Relaxed surfaces of Mn2O3 (R-3)

Miller indices refer to the conventional cell with roughly a = 5.0 Å, c = 14.1 Å. A slab's termination, or an adsorbate's site, needn't be the most stable one. Unless it was free, the lattice is the bulk crystal's, which may come from another functional.

A (01-12) slab with OH added as an adsorbate (1 H, 16 Mn and 25 O atoms, net moment 1 μB), relaxed in r2SCAN+U with the first 12 atoms held:
42
Lattice="5.006 0 0 0 11.0871 0 0 0 20.4596" pbc="T T F"
O 4.092 2.733 6.178
O 3.403 5.515 6.176
O 4.093 8.278 6.179
O 3.405 11.058 6.176
Mn 4.971 0.968 6.436
Mn 2.535 3.738 6.446
Mn 4.97 6.511 6.435
Mn 2.535 9.282 6.446
O 1.413 2.221 6.925
O 1.075 5.002 6.939
O 1.413 7.764 6.923
O 1.076 10.548 6.939
Mn 2.542 0.526 7.846
Mn 2.542 6.064 7.846
Mn 4.961 3.301 7.855
Mn 4.942 8.841 7.866
O 4.227 1.217 8.416
O 3.283 3.986 8.405
O 4.23 6.763 8.408
O 3.255 9.504 8.392
O 1.737 0.533 9.545
O 0.79 3.302 9.536
O 1.733 6.091 9.544
O 0.71 8.88 9.624
Mn 0.06 1.217 10.098
Mn 2.471 4.003 10.111
Mn 0.046 6.759 10.097
Mn 2.46 9.529 10.105
O 3.947 10.584 10.941
O 3.609 2.288 11.036
O 3.934 5.056 11.019
O 3.598 7.843 10.976
Mn 2.493 0.768 11.509
Mn 0.046 3.55 11.524
Mn 2.482 6.34 11.511
Mn 0.03 9.101 11.542
O 0.917 7.34 11.748
O 0.938 1.777 11.767
O 1.603 4.557 11.777
O 1.612 10.071 11.75
O 4.53 9.239 13.26
H 0.331 9.297 13.787

A (01-12) slab with O added as an adsorbate (16 Mn and 25 O atoms, net moment 2 μB), relaxed in r2SCAN+U with the first 12 atoms held:
41
Lattice="5.006 0 0 0 11.0871 0 0 0 20.4596" pbc="T T F"
O 4.092 2.733 6.178
O 3.403 5.515 6.176
O 4.093 8.278 6.179
O 3.405 11.058 6.176
Mn 4.971 0.968 6.436
Mn 2.535 3.738 6.446
Mn 4.97 6.511 6.435
Mn 2.535 9.282 6.446
O 1.413 2.221 6.925
O 1.075 5.002 6.939
O 1.413 7.764 6.923
O 1.076 10.548 6.939
Mn 2.534 0.526 7.848
Mn 4.954 8.851 7.848
Mn 4.951 3.3 7.852
Mn 2.555 6.062 7.868
O 4.216 1.221 8.418
O 3.265 3.982 8.398
O 4.241 6.744 8.406
O 3.268 9.523 8.402
O 1.717 0.536 9.55
O 0.76 3.304 9.533
O 0.76 8.839 9.531
O 1.792 6.093 9.63
Mn 0.031 1.225 10.101
Mn 2.445 3.999 10.098
Mn 0.051 6.754 10.095
Mn 2.438 9.549 10.095
O 3.569 2.304 11.035
O 3.915 5.058 10.972
O 3.566 7.824 10.962
O 3.901 10.597 11.02
Mn 2.447 0.785 11.516
Mn 0.01 3.559 11.529
Mn 0.003 9.091 11.522
Mn 2.477 6.336 11.573
O 0.911 7.31 11.732
O 0.888 1.788 11.773
O 1.586 4.534 11.751
O 1.564 10.088 11.765
O 3.006 6.35 13.179

A (01-12) slab with O added as an adsorbate (16 Mn and 25 O atoms), relaxed in r2SCAN+U with the first 12 atoms held:
41
Lattice="5.006 0 0 0 11.0871 0 0 0 20.4596" pbc="T T F"
O 4.092 2.733 6.178
O 3.403 5.515 6.176
O 4.093 8.278 6.179
O 3.405 11.058 6.176
Mn 4.971 0.968 6.436
Mn 2.535 3.738 6.446
Mn 4.97 6.511 6.435
Mn 2.535 9.282 6.446
O 1.413 2.221 6.925
O 1.075 5.002 6.939
O 1.413 7.764 6.923
O 1.076 10.548 6.939
Mn 2.531 6.066 7.832
Mn 4.969 8.848 7.837
Mn 2.536 0.521 7.868
Mn 4.954 3.278 7.893
O 4.22 1.237 8.429
O 3.273 3.966 8.415
O 4.206 6.774 8.397
O 3.289 9.535 8.378
O 1.697 6.088 9.513
O 0.795 8.827 9.509
O 1.719 0.531 9.586
O 0.768 3.236 9.641
Mn 0.034 1.217 10.125
Mn 2.43 4.024 10.122
Mn 0.026 6.767 10.07
Mn 2.5 9.48 10.07
O 3.877 5.133 10.937
O 3.589 7.869 10.99
O 4.011 10.562 10.962
O 3.603 2.266 11.092
Mn 2.449 6.376 11.478
Mn 0.074 9.064 11.509
Mn 2.576 0.635 11.558
Mn 4.958 3.712 11.632
O 1.574 4.684 11.762
O 0.876 7.331 11.771
O 1.713 9.954 11.766
O 0.846 1.254 12.024
O 0.781 2.464 12.745

A (01-12) slab with O added as an adsorbate (16 Mn and 25 O atoms), relaxed in r2SCAN+U with the first 12 atoms held:
41
Lattice="5.006 0 0 0 11.0871 0 0 0 20.4596" pbc="T T F"
O 4.092 2.733 6.178
O 3.403 5.515 6.176
O 4.093 8.278 6.179
O 3.405 11.058 6.176
Mn 4.971 0.968 6.436
Mn 2.535 3.738 6.446
Mn 4.97 6.511 6.435
Mn 2.535 9.282 6.446
O 1.413 2.221 6.925
O 1.075 5.002 6.939
O 1.413 7.764 6.923
O 1.076 10.548 6.939
Mn 4.955 8.85 7.85
Mn 2.537 0.523 7.852
Mn 4.958 3.299 7.852
Mn 2.548 6.063 7.862
O 4.217 1.219 8.424
O 3.272 3.981 8.389
O 4.22 6.759 8.401
O 3.269 9.52 8.41
O 0.782 3.299 9.53
O 0.763 8.836 9.535
O 1.721 0.522 9.556
O 1.761 6.102 9.604
Mn 0.04 1.228 10.113
Mn 2.465 3.993 10.098
Mn 0.021 6.757 10.093
Mn 2.439 9.55 10.106
O 3.919 5.05 10.919
O 3.588 2.299 11.04
O 3.525 7.837 11.01
O 3.904 10.594 11.026
Mn 2.456 0.787 11.527
Mn 0.018 3.586 11.522
Mn 2.439 6.335 11.504
Mn 0.001 9.086 11.536
O 0.867 7.302 11.713
O 0.91 1.803 11.775
O 1.6 4.584 11.76
O 1.566 10.085 11.77
O 3.103 6.561 13.143

A (01-12) slab with O added as an adsorbate (16 Mn and 25 O atoms, net moment 2 μB), relaxed in r2SCAN+U with the first 12 atoms held:
41
Lattice="5.006 0 0 0 11.0871 0 0 0 20.4596" pbc="T T F"
O 4.092 2.733 6.178
O 3.403 5.515 6.176
O 4.093 8.278 6.179
O 3.405 11.058 6.176
Mn 4.971 0.968 6.436
Mn 2.535 3.738 6.446
Mn 4.97 6.511 6.435
Mn 2.535 9.282 6.446
O 1.413 2.221 6.925
O 1.075 5.002 6.939
O 1.413 7.764 6.923
O 1.076 10.548 6.939
Mn 4.956 3.301 7.85
Mn 4.954 8.848 7.85
Mn 2.536 0.523 7.851
Mn 2.553 6.061 7.869
O 4.215 1.222 8.42
O 3.27 3.984 8.393
O 4.237 6.746 8.4
O 3.269 9.521 8.404
O 0.775 3.306 9.53
O 0.762 8.832 9.534
O 1.715 0.533 9.552
O 1.784 6.101 9.627
Mn 0.035 1.224 10.107
Mn 2.458 4.001 10.097
Mn 0.04 6.75 10.092
Mn 2.44 9.543 10.101
O 3.583 2.296 11.034
O 3.924 5.054 10.953
O 3.551 7.82 10.962
O 3.905 10.591 11.021
Mn 2.451 0.78 11.519
Mn 0.015 3.571 11.523
Mn 0.003 9.082 11.524
Mn 2.464 6.327 11.569
O 0.88 7.292 11.739
O 0.902 1.794 11.775
O 1.598 4.553 11.754
O 1.569 10.08 11.769
O 3.002 6.44 13.182

A (01-12) slab with O added as an adsorbate (16 Mn and 25 O atoms), relaxed in r2SCAN+U with the first 12 atoms held:
41
Lattice="5.006 0 0 0 11.0871 0 0 0 20.4596" pbc="T T F"
O 4.092 2.733 6.178
O 3.403 5.515 6.176
O 4.093 8.278 6.179
O 3.405 11.058 6.176
Mn 4.971 0.968 6.436
Mn 2.535 3.738 6.446
Mn 4.97 6.511 6.435
Mn 2.535 9.282 6.446
O 1.413 2.221 6.925
O 1.075 5.002 6.939
O 1.413 7.764 6.923
O 1.076 10.548 6.939
Mn 2.541 0.514 7.837
Mn 4.989 8.84 7.849
Mn 4.949 3.301 7.856
Mn 2.519 6.055 7.898
O 4.214 1.211 8.418
O 3.267 3.988 8.408
O 4.203 6.774 8.39
O 3.316 9.558 8.406
O 0.766 3.191 9.536
O 0.897 8.855 9.509
O 1.773 0.339 9.56
O 1.686 6.072 9.621
Mn 0.024 1.22 10.094
Mn 2.417 4.028 10.113
Mn 4.944 6.77 10.1
Mn 2.493 9.628 10.085
O 3.49 8.151 10.766
O 3.494 2.314 11.048
O 3.871 5.056 10.992
O 3.927 10.686 10.972
Mn 4.941 3.55 11.529
Mn 4.996 9.131 11.47
Mn 2.435 0.797 11.554
O 0.685 7.35 11.738
O 1.626 10.085 11.75
O 0.83 1.733 11.759
O 1.51 4.5 11.764
Mn 2.269 6.271 11.766
O 2.907 6.712 13.178

A (01-12) slab (16 Mn and 24 O atoms, net moment 2 μB), relaxed in r2SCAN+U with the first 12 atoms held:
40
Lattice="5.006 0 0 0 11.0871 0 0 0 20.4596" pbc="T T F"
O 4.092 2.733 6.178
O 3.403 5.515 6.176
O 4.093 8.278 6.179
O 3.405 11.058 6.176
Mn 4.971 0.968 6.436
Mn 2.535 3.738 6.446
Mn 4.97 6.511 6.435
Mn 2.535 9.282 6.446
O 1.413 2.221 6.925
O 1.075 5.002 6.939
O 1.413 7.764 6.923
O 1.076 10.548 6.939
Mn 2.536 0.519 7.832
Mn 4.951 3.306 7.864
Mn 2.522 6.054 7.876
Mn 4.979 8.837 7.854
O 4.205 1.214 8.416
O 3.274 3.998 8.417
O 4.214 6.782 8.408
O 3.303 9.551 8.415
O 0.777 3.186 9.537
O 0.872 8.858 9.525
O 1.76 0.335 9.553
O 1.683 6.092 9.562
Mn 0.01 1.235 10.091
Mn 2.432 4.042 10.144
Mn 4.959 6.77 10.108
Mn 2.464 9.655 10.088
O 3.432 8.166 10.823
O 3.49 2.324 11.039
O 3.929 5.092 11.01
O 3.908 10.705 10.956
Mn 2.431 0.824 11.541
Mn 4.987 3.556 11.53
Mn 4.974 9.158 11.462
Mn 2.383 6.449 11.57
O 0.822 1.726 11.766
O 1.536 4.497 11.774
O 0.617 7.418 11.799
O 1.612 10.102 11.754

A (01-12) slab with O2H added as an adsorbate (1 H, 16 Mn and 26 O atoms, net moment 1 μB), relaxed in r2SCAN+U with the first 12 atoms held:
43
Lattice="5.006 0 0 0 11.0871 0 0 0 20.4596" pbc="T T F"
O 4.092 2.733 6.178
O 3.403 5.515 6.176
O 4.093 8.278 6.179
O 3.405 11.058 6.176
Mn 4.971 0.968 6.436
Mn 2.535 3.738 6.446
Mn 4.97 6.511 6.435
Mn 2.535 9.282 6.446
O 1.413 2.221 6.925
O 1.075 5.002 6.939
O 1.413 7.764 6.923
O 1.076 10.548 6.939
Mn 2.541 0.525 7.846
Mn 2.54 6.064 7.846
Mn 4.961 3.301 7.855
Mn 4.946 8.841 7.866
O 4.226 1.217 8.417
O 3.282 3.986 8.406
O 4.226 6.765 8.407
O 3.26 9.509 8.395
O 1.735 0.534 9.547
O 0.788 3.302 9.537
O 1.73 6.088 9.544
O 0.724 8.875 9.612
Mn 0.057 1.219 10.098
Mn 2.468 4.006 10.11
Mn 0.041 6.757 10.094
Mn 2.465 9.53 10.107
O 3.606 2.291 11.033
O 3.93 5.058 11.02
O 3.59 7.842 10.988
O 3.945 10.581 10.958
Mn 2.49 0.774 11.505
Mn 0.041 3.552 11.524
Mn 2.473 6.339 11.517
Mn 0.033 9.092 11.545
O 0.902 7.334 11.745
O 0.933 1.779 11.769
O 1.6 4.556 11.777
O 1.62 10.078 11.762
O 4.499 9.349 13.29
H 1.171 9.527 14.1
O 0.467 8.859 14.176

A (01-12) slab with O2H added as an adsorbate (1 H, 16 Mn and 26 O atoms, net moment 1 μB), relaxed in r2SCAN+U with the first 12 atoms held:
43
Lattice="5.006 0 0 0 11.0871 0 0 0 20.4596" pbc="T T F"
O 4.092 2.733 6.178
O 3.403 5.515 6.176
O 4.093 8.278 6.179
O 3.405 11.058 6.176
Mn 4.971 0.968 6.436
Mn 2.535 3.738 6.446
Mn 4.97 6.511 6.435
Mn 2.535 9.282 6.446
O 1.413 2.221 6.925
O 1.075 5.002 6.939
O 1.413 7.764 6.923
O 1.076 10.548 6.939
Mn 2.535 0.523 7.852
Mn 4.951 3.298 7.85
Mn 2.552 6.062 7.866
Mn 4.958 8.847 7.852
O 4.213 1.223 8.421
O 3.26 3.978 8.391
O 4.237 6.751 8.404
O 3.275 9.525 8.404
O 0.759 3.296 9.533
O 0.775 8.827 9.541
O 1.715 0.537 9.554
O 1.768 6.097 9.614
Mn 0.033 1.231 10.109
Mn 2.444 3.977 10.091
Mn 0.044 6.757 10.095
Mn 2.449 9.546 10.103
O 3.908 5.05 10.925
O 3.574 2.296 11.044
O 3.575 7.825 10.951
O 3.907 10.594 11.023
Mn 2.447 0.781 11.525
Mn 2.488 6.294 11.535
Mn 0.008 9.086 11.52
Mn 0 3.569 11.551
O 0.892 1.791 11.78
O 1.595 4.537 11.754
O 0.887 7.269 11.795
O 1.573 10.08 11.773
H 4.943 6.304 13.157
O 3.072 6.431 13.294
O 4.253 5.723 13.555

A (01-12) slab (16 Mn and 24 O atoms), relaxed in r2SCAN+U with the first 12 atoms held:
40
Lattice="5.006 0 0 0 11.0871 0 0 0 20.4596" pbc="T T F"
O 4.092 2.733 6.178
O 3.403 5.515 6.176
O 4.093 8.278 6.179
O 3.405 11.058 6.176
Mn 4.971 0.968 6.436
Mn 2.535 3.738 6.446
Mn 4.97 6.511 6.435
Mn 2.535 9.282 6.446
O 1.413 2.221 6.925
O 1.075 5.002 6.939
O 1.413 7.764 6.923
O 1.076 10.548 6.939
Mn 2.538 0.522 7.85
Mn 2.536 6.066 7.849
Mn 4.957 3.301 7.855
Mn 4.958 8.845 7.854
O 4.219 1.222 8.42
O 3.276 3.984 8.407
O 4.219 6.765 8.419
O 3.276 9.527 8.406
O 0.778 3.299 9.539
O 0.779 8.845 9.537
O 1.721 0.537 9.552
O 1.72 6.081 9.551
Mn 0.04 1.221 10.104
Mn 2.459 4 10.109
Mn 0.039 6.763 10.103
Mn 2.461 9.545 10.108
O 3.584 2.3 11.035
O 3.921 5.061 11.019
O 3.583 7.846 11.033
O 3.923 10.606 11.018
Mn 2.461 0.783 11.512
Mn 0.026 3.554 11.522
Mn 2.46 6.328 11.511
Mn 0.027 9.098 11.52
O 0.905 1.789 11.781
O 1.591 4.552 11.782
O 0.904 7.333 11.779
O 1.593 10.094 11.782
